Relaxed structures: Fm-3m Ag(100) on Pnma CaSc2O4(001)

10 cells of Ag(100) on 3 of CaSc2O4(001), with [021] along [010]; the film is strained by +3.2% and +3.2% in the plane and −4.4% along its normal. The learned potential PET-MAD placed the film on the substrate, for up to three pairs of terminations. DFT then relaxed up to 6 Å on each side of the interface, with the rest of the substrate held and the rest of the film rigid, and the same atoms of each slab alone.

The strained slab of Fm-3m Ag(100) alone (Ag60), relaxed in r2SCAN+rVV10:
60
Lattice="9.4184 0 0 0 9.4215 0 0 0 23.04" pbc="T T F"
Ag 3.603 0.643 6.681
Ag 6.429 1.585 6.681
Ag 9.254 2.527 6.681
Ag 2.662 3.469 6.681
Ag 5.487 4.411 6.681
Ag 8.312 5.353 6.681
Ag 1.72 6.296 6.681
Ag 4.545 7.238 6.681
Ag 7.371 8.18 6.681
Ag 0.778 9.122 6.681
Ag 8.315 0.641 8.59
Ag 1.722 1.583 8.59
Ag 4.548 2.526 8.59
Ag 7.373 3.468 8.59
Ag 0.78 4.41 8.59
Ag 3.606 5.352 8.59
Ag 6.431 6.294 8.59
Ag 9.257 7.236 8.59
Ag 2.664 8.178 8.59
Ag 5.489 9.121 8.59
Ag 3.607 0.64 10.549
Ag 6.432 1.582 10.549
Ag 9.258 2.524 10.549
Ag 2.665 3.467 10.549
Ag 5.49 4.409 10.549
Ag 8.316 5.351 10.549
Ag 1.723 6.293 10.549
Ag 4.549 7.235 10.549
Ag 7.374 8.177 10.549
Ag 0.781 9.12 10.549
Ag 8.317 0.64 12.491
Ag 1.724 1.582 12.491
Ag 4.55 2.525 12.491
Ag 7.375 3.467 12.491
Ag 0.782 4.409 12.491
Ag 3.608 5.351 12.491
Ag 6.433 6.293 12.491
Ag 9.259 7.235 12.491
Ag 2.666 8.178 12.491
Ag 5.492 9.12 12.491
Ag 3.605 0.639 14.451
Ag 6.431 1.582 14.451
Ag 9.256 2.524 14.451
Ag 2.663 3.466 14.451
Ag 5.489 4.408 14.451
Ag 8.314 5.35 14.451
Ag 1.722 6.292 14.451
Ag 4.547 7.234 14.451
Ag 7.372 8.177 14.451
Ag 0.78 9.119 14.451
Ag 8.312 0.641 16.359
Ag 1.719 1.583 16.359
Ag 4.545 2.526 16.359
Ag 7.37 3.468 16.359
Ag 0.777 4.41 16.359
Ag 3.603 5.352 16.359
Ag 6.428 6.294 16.359
Ag 9.254 7.236 16.359
Ag 2.661 8.178 16.359
Ag 5.487 9.121 16.359
